Relaxed structures from a DFT study of AlMe2(OiPr) adsorbed on bare Ge(100), with buckled dimers (p(2×2))

They can include metastable forms and reference structures, such as a clean host or a free molecule. Learned potentials proposed many of the starting structures, and made any amorphous part.

A slab (AlC5Ge56H29O), relaxed in r2SCAN+rVV10 with the first 32 atoms held:
92
Lattice="11.3135 0 0 0 11.3135 0 0 0 34" pbc="T T F"
H 3.683 0.842 5.007
H 9.322 0.855 5
H 4.815 1.974 5.007
H 10.459 1.992 5
H 0.855 3.665 5
H 6.498 3.683 5.007
H 1.992 4.802 5
H 7.63 4.815 5.007
H 3.665 6.511 5
H 9.34 6.498 5.007
H 4.802 7.649 5
H 10.472 7.63 5.007
H 0.842 9.34 5.007
H 6.511 9.322 5
H 1.974 10.472 5.007
H 7.649 10.459 5
Ge 2.828 0 5.938
Ge 8.485 0 5.938
Ge 0 2.828 5.938
Ge 5.657 2.828 5.938
Ge 2.828 5.657 5.938
Ge 8.485 5.657 5.938
Ge 0 8.485 5.938
Ge 5.657 8.485 5.938
Ge 1.414 1.414 7.353
Ge 7.071 1.414 7.353
Ge 4.243 4.243 7.353
Ge 9.899 4.243 7.353
Ge 1.414 7.071 7.353
Ge 7.071 7.071 7.353
Ge 4.243 9.899 7.353
Ge 9.899 9.899 7.353
Ge 11.306 0.01 8.754
Ge 8.527 2.786 8.757
Ge 2.784 2.875 8.763
Ge 0.01 5.647 8.765
Ge 5.643 5.665 8.754
Ge 2.872 8.442 8.758
Ge 8.449 8.521 8.763
Ge 5.664 11.306 8.764
Ge 4.216 1.438 10.089
Ge 7.082 4.221 10.071
Ge 9.88 7.086 10.095
Ge 1.431 9.879 10.073
Ge 9.926 1.395 10.252
Ge 1.397 4.265 10.273
Ge 4.26 7.045 10.258
Ge 7.055 9.915 10.257
Ge 5.663 2.826 11.473
Ge 8.489 5.62 11.452
Ge 0.037 8.468 11.46
Ge 2.825 11.305 11.467
Ge 8.489 0.005 11.705
Ge 11.309 2.824 11.72
Ge 2.833 5.666 11.735
Ge 5.654 8.482 11.707
Ge 9.739 4.215 13.032
Ge 7.191 7.053 13.022
Ge 9.93 9.791 13.014
Ge 1.572 1.45 13.062
Ge 7.118 1.565 13.062
Ge 4.22 4.092 13.07
Ge 1.442 7.234 13.06
Ge 4.098 9.866 13.055
Ge 4.977 0.69 13.835
Ge 6.366 4.924 13.88
Ge 0.744 10.62 13.87
Ge 10.709 6.247 14.014
Ge 8.964 8.026 14.43
Ge 3.285 2.377 14.664
Ge 8.086 3.245 14.677
Ge 2.42 8.911 14.68
H 0.368 4.129 15.715
H 2.155 5.847 15.744
O 10.79 5.963 15.922
C 0.341 4.924 16.473
C 1.731 5.483 16.683
Al 9.654 7.184 16.776
H 7.745 5.454 16.971
H 2.391 4.705 17.07
H 0.246 8.894 17.105
H 1.705 6.313 17.392
H 10.02 4.018 17.554
C 8.1 6.297 17.572
C 11.029 4.387 17.74
H 7.264 6.997 17.672
C 10.73 8.521 17.714
H 10.13 9.385 18.013
H 0.322 3.566 18.126
H 10.988 5.162 18.511
H 8.314 5.908 18.573
H 11.171 8.11 18.63

A slab (AlC5Ge56H29O), relaxed in r2SCAN+rVV10 with the first 32 atoms held:
92
Lattice="11.3135 0 0 0 11.3135 0 0 0 34" pbc="T T F"
H 3.683 0.842 5.007
H 9.322 0.855 5
H 4.815 1.974 5.007
H 10.459 1.992 5
H 0.855 3.665 5
H 6.498 3.683 5.007
H 1.992 4.802 5
H 7.63 4.815 5.007
H 3.665 6.511 5
H 9.34 6.498 5.007
H 4.802 7.649 5
H 10.472 7.63 5.007
H 0.842 9.34 5.007
H 6.511 9.322 5
H 1.974 10.472 5.007
H 7.649 10.459 5
Ge 2.828 0 5.938
Ge 8.485 0 5.938
Ge 0 2.828 5.938
Ge 5.657 2.828 5.938
Ge 2.828 5.657 5.938
Ge 8.485 5.657 5.938
Ge 0 8.485 5.938
Ge 5.657 8.485 5.938
Ge 1.414 1.414 7.353
Ge 7.071 1.414 7.353
Ge 4.243 4.243 7.353
Ge 9.899 4.243 7.353
Ge 1.414 7.071 7.353
Ge 7.071 7.071 7.353
Ge 4.243 9.899 7.353
Ge 9.899 9.899 7.353
Ge 11.307 0.006 8.762
Ge 8.521 2.793 8.761
Ge 2.786 2.871 8.758
Ge 0.011 5.65 8.755
Ge 5.648 5.666 8.764
Ge 2.878 8.436 8.762
Ge 8.443 8.528 8.759
Ge 5.664 11.302 8.755
Ge 4.226 1.434 10.075
Ge 7.089 4.226 10.095
Ge 9.881 7.089 10.075
Ge 1.443 9.873 10.082
Ge 9.916 1.399 10.252
Ge 1.399 4.272 10.255
Ge 4.266 7.048 10.275
Ge 7.043 9.916 10.255
Ge 2.831 0.004 11.465
Ge 5.622 2.845 11.462
Ge 8.47 5.693 11.461
Ge 11.311 8.485 11.464
Ge 0.004 2.833 11.699
Ge 2.83 5.648 11.733
Ge 5.667 8.485 11.733
Ge 8.481 11.311 11.7
Ge 1.56 1.454 13.046
Ge 7.049 1.526 13.016
Ge 9.79 4.266 13.015
Ge 9.861 9.755 13.046
Ge 4.22 4.079 13.06
Ge 7.236 7.095 13.059
Ge 1.449 7.23 13.063
Ge 4.085 9.866 13.063
Ge 0.679 10.636 13.822
Ge 4.92 0.694 13.866
Ge 10.621 6.394 13.865
Ge 6.24 5.076 14.062
Ge 8.016 3.3 14.418
Ge 3.24 2.398 14.668
Ge 8.918 8.075 14.667
Ge 2.362 8.952 14.665
H 3.545 5.955 15.493
H 5.373 7.778 15.496
O 6.125 5.194 15.995
C 3.81 5.725 16.529
C 5.599 7.51 16.533
H 3.612 4.669 16.714
H 6.656 7.706 16.72
Al 7.325 4 16.786
C 5.26 6.06 16.792
H 5.554 2.137 17.012
H 9.172 5.788 17.008
H 3.166 6.325 17.174
H 4.999 8.155 17.177
C 6.3 2.589 17.674
C 8.736 5.031 17.667
H 5.507 5.811 17.832
H 6.947 1.783 18.034
H 9.552 4.39 18.012
H 5.757 2.972 18.546
H 8.357 5.562 18.548

A slab (AlC5Ge56H29O), relaxed in r2SCAN+rVV10 with the first 32 atoms held:
92
Lattice="11.3135 0 0 0 11.3135 0 0 0 34" pbc="T T F"
H 3.683 0.842 5.007
H 9.322 0.855 5
H 4.815 1.974 5.007
H 10.459 1.992 5
H 0.855 3.665 5
H 6.498 3.683 5.007
H 1.992 4.802 5
H 7.63 4.815 5.007
H 3.665 6.511 5
H 9.34 6.498 5.007
H 4.802 7.649 5
H 10.472 7.63 5.007
H 0.842 9.34 5.007
H 6.511 9.322 5
H 1.974 10.472 5.007
H 7.649 10.459 5
Ge 2.828 0 5.938
Ge 8.485 0 5.938
Ge 0 2.828 5.938
Ge 5.657 2.828 5.938
Ge 2.828 5.657 5.938
Ge 8.485 5.657 5.938
Ge 0 8.485 5.938
Ge 5.657 8.485 5.938
Ge 1.414 1.414 7.353
Ge 7.071 1.414 7.353
Ge 4.243 4.243 7.353
Ge 9.899 4.243 7.353
Ge 1.414 7.071 7.353
Ge 7.071 7.071 7.353
Ge 4.243 9.899 7.353
Ge 9.899 9.899 7.353
Ge 11.306 0.012 8.754
Ge 8.528 2.784 8.758
Ge 2.783 2.872 8.762
Ge 0.01 5.646 8.764
Ge 5.648 5.663 8.753
Ge 2.872 8.442 8.758
Ge 8.449 8.52 8.762
Ge 5.665 11.305 8.764
Ge 4.218 1.439 10.088
Ge 7.091 4.225 10.072
Ge 9.884 7.089 10.094
Ge 1.436 9.886 10.071
Ge 9.926 1.393 10.257
Ge 1.392 4.258 10.271
Ge 4.264 7.043 10.252
Ge 7.056 9.913 10.257
Ge 5.665 2.829 11.466
Ge 8.502 5.619 11.457
Ge 0.037 8.479 11.453
Ge 2.831 11.306 11.473
Ge 11.306 2.82 11.732
Ge 2.834 5.659 11.718
Ge 5.655 8.479 11.707
Ge 8.489 11.311 11.709
Ge 7.184 7.039 13.017
Ge 1.444 7.228 13.029
Ge 9.918 9.775 13.026
Ge 1.566 1.434 13.069
Ge 7.104 1.556 13.053
Ge 4.207 4.082 13.061
Ge 9.735 4.21 13.053
Ge 4.093 9.85 13.061
Ge 4.968 0.677 13.835
Ge 6.35 4.911 13.867
Ge 0.735 10.601 13.88
Ge 10.727 6.252 14.006
Ge 8.952 7.997 14.438
Ge 3.281 2.37 14.663
Ge 8.059 3.235 14.675
Ge 2.414 8.88 14.675
H 11.067 3.462 15.734
H 1.51 5.208 15.669
O 11.016 6.143 15.91
C 0.731 5.254 16.442
C 0.144 3.878 16.665
Al 9.806 7.279 16.778
H 0.915 3.201 17.04
H 0.233 9.178 16.976
H 8.09 5.378 17.097
H 10.642 3.923 17.389
H 1.693 6.87 17.503
C 10.71 8.816 17.584
C 1.309 5.868 17.697
C 8.466 6.203 17.711
H 10.017 9.653 17.71
H 7.604 6.804 18.014
H 2.127 5.245 18.063
H 0.553 5.923 18.486
H 8.877 5.757 18.624
H 11.114 8.583 18.574

A slab (AlC5Ge56H29O), relaxed in r2SCAN+rVV10 with the first 32 atoms held:
92
Lattice="11.3135 0 0 0 11.3135 0 0 0 34" pbc="T T F"
H 3.683 0.842 5.007
H 9.322 0.855 5
H 4.815 1.974 5.007
H 10.459 1.992 5
H 0.855 3.665 5
H 6.498 3.683 5.007
H 1.992 4.802 5
H 7.63 4.815 5.007
H 3.665 6.511 5
H 9.34 6.498 5.007
H 4.802 7.649 5
H 10.472 7.63 5.007
H 0.842 9.34 5.007
H 6.511 9.322 5
H 1.974 10.472 5.007
H 7.649 10.459 5
Ge 2.828 0 5.938
Ge 8.485 0 5.938
Ge 0 2.828 5.938
Ge 5.657 2.828 5.938
Ge 2.828 5.657 5.938
Ge 8.485 5.657 5.938
Ge 0 8.485 5.938
Ge 5.657 8.485 5.938
Ge 1.414 1.414 7.353
Ge 7.071 1.414 7.353
Ge 4.243 4.243 7.353
Ge 9.899 4.243 7.353
Ge 1.414 7.071 7.353
Ge 7.071 7.071 7.353
Ge 4.243 9.899 7.353
Ge 9.899 9.899 7.353
Ge 5.657 0 8.768
Ge 11.3 0.006 8.759
Ge 8.528 2.787 8.759
Ge 2.79 2.867 8.762
Ge 0.021 5.637 8.753
Ge 5.651 5.67 8.761
Ge 2.868 8.442 8.76
Ge 8.435 8.534 8.756
Ge 9.89 7.09 10.049
Ge 4.216 1.446 10.107
Ge 7.08 4.21 10.082
Ge 1.449 9.898 10.083
Ge 9.919 1.393 10.26
Ge 1.399 4.256 10.264
Ge 4.26 7.048 10.261
Ge 7.043 9.919 10.263
Ge 8.502 5.663 11.424
Ge 0.001 8.479 11.432
Ge 5.686 2.817 11.492
Ge 2.844 11.29 11.489
Ge 8.444 0.039 11.714
Ge 0.025 2.8 11.722
Ge 2.853 5.629 11.726
Ge 5.61 8.518 11.72
Ge 9.72 4.164 13.023
Ge 7.132 7.019 12.966
Ge 1.479 7.241 13.028
Ge 9.922 9.828 12.979
Ge 1.61 1.455 13.09
Ge 7.006 1.522 13.075
Ge 4.185 4.031 13.094
Ge 4.12 9.957 13.08
Ge 6.334 4.875 13.842
Ge 10.731 6.225 13.822
Ge 0.749 10.628 13.841
Ge 5.116 0.531 14.305
Ge 8.984 7.962 14.29
Ge 8.047 3.213 14.643
Ge 2.412 8.928 14.642
Ge 3.303 2.339 14.748
H 5.311 7.772 15.721
H 6.577 10.341 15.718
C 5.847 11.109 15.998
H 7.054 6.072 16.177
H 4.56 6.257 16.246
H 6.348 0.569 16.58
C 5.202 7.084 16.564
Al 8.49 8.627 16.618
H 5.063 10.644 16.596
H 9.298 11.021 16.84
C 6.557 6.579 17.026
H 4.702 7.617 17.375
O 7.355 7.678 17.436
C 9.372 10.126 17.464
H 10.438 9.93 17.613
H 5.865 4.716 17.862
C 6.451 5.585 18.166
H 8.931 10.353 18.436
H 7.442 5.245 18.469
H 5.966 6.054 19.025

A slab (AlC5Ge56H29O), relaxed in r2SCAN+rVV10 with the first 32 atoms held:
92
Lattice="11.3135 0 0 0 11.3135 0 0 0 34" pbc="T T F"
H 3.683 0.842 5.007
H 9.322 0.855 5
H 4.815 1.974 5.007
H 10.459 1.992 5
H 0.855 3.665 5
H 6.498 3.683 5.007
H 1.992 4.802 5
H 7.63 4.815 5.007
H 3.665 6.511 5
H 9.34 6.498 5.007
H 4.802 7.649 5
H 10.472 7.63 5.007
H 0.842 9.34 5.007
H 6.511 9.322 5
H 1.974 10.472 5.007
H 7.649 10.459 5
Ge 2.828 0 5.938
Ge 8.485 0 5.938
Ge 0 2.828 5.938
Ge 5.657 2.828 5.938
Ge 2.828 5.657 5.938
Ge 8.485 5.657 5.938
Ge 0 8.485 5.938
Ge 5.657 8.485 5.938
Ge 1.414 1.414 7.353
Ge 7.071 1.414 7.353
Ge 4.243 4.243 7.353
Ge 9.899 4.243 7.353
Ge 1.414 7.071 7.353
Ge 7.071 7.071 7.353
Ge 4.243 9.899 7.353
Ge 9.899 9.899 7.353
Ge 11.308 0.006 8.761
Ge 8.522 2.793 8.757
Ge 2.788 2.867 8.76
Ge 0.016 5.645 8.758
Ge 5.643 5.671 8.76
Ge 2.875 8.439 8.763
Ge 8.443 8.527 8.758
Ge 5.663 11.301 8.761
Ge 4.224 1.433 10.084
Ge 7.084 4.226 10.079
Ge 9.883 7.086 10.069
Ge 1.441 9.876 10.086
Ge 9.916 1.4 10.249
Ge 1.408 4.269 10.263
Ge 4.262 7.051 10.275
Ge 7.041 9.908 10.262
Ge 8.451 5.701 11.438
Ge 2.824 0.006 11.48
Ge 5.622 2.858 11.451
Ge 11.31 8.481 11.458
Ge 0.005 2.828 11.702
Ge 2.845 5.642 11.744
Ge 5.667 8.472 11.743
Ge 8.488 11.31 11.697
Ge 7.028 1.519 12.994
Ge 9.77 4.279 12.98
Ge 9.867 9.747 13.037
Ge 1.559 1.455 13.072
Ge 4.28 4.105 13.069
Ge 7.217 7.047 13.059
Ge 1.445 7.226 13.054
Ge 4.079 9.854 13.074
Ge 10.606 6.406 13.85
Ge 0.681 10.625 13.847
Ge 4.896 0.697 13.86
Ge 6.145 5.187 14.27
Ge 7.902 3.379 14.353
Ge 8.889 8.075 14.65
Ge 3.257 2.43 14.661
Ge 2.366 8.923 14.678
H 9.463 0.057 15.79
C 5.677 5.678 16.118
H 4.891 6.433 16.094
Al 9.301 2.597 16.215
H 0.355 5.439 16.208
H 11.011 0.751 16.316
H 9.176 5.511 16.413
C 9.925 0.775 16.471
H 6.552 6.089 16.624
H 5.317 4.803 16.659
C 11.181 5.801 17.121
H 11.129 6.892 17.083
O 9.922 3.777 17.257
C 9.798 5.189 17.267
H 9.747 0.435 17.495
H 0.499 5.506 17.962
C 9.111 5.63 18.546
H 8.126 5.169 18.63
H 8.988 6.715 18.56
H 9.706 5.332 19.411

The free adsorbate (AlC5H13O), relaxed in r2SCAN+rVV10:
20
AlC5H13O
Al -1.133 0.757 -0.027
C -0.055 2.22 0.682
H -0.666 3.058 1.024
H 0.635 2.607 -0.074
H 0.566 1.9 1.524
C -3.063 0.857 -0.223
H -3.366 1.735 -0.801
H -3.552 0.955 0.751
H -3.477 -0.026 -0.711
C 1.028 -2.146 0.713
C 0.816 -1.355 -0.568
C 1.956 -0.38 -0.821
O -0.432 -0.701 -0.519
H 1.95 -2.729 0.667
H 0.193 -2.827 0.88
H 1.095 -1.465 1.566
H 0.772 -2.061 -1.409
H 1.771 0.201 -1.727
H 2.062 0.312 0.018
H 2.901 -0.912 -0.945
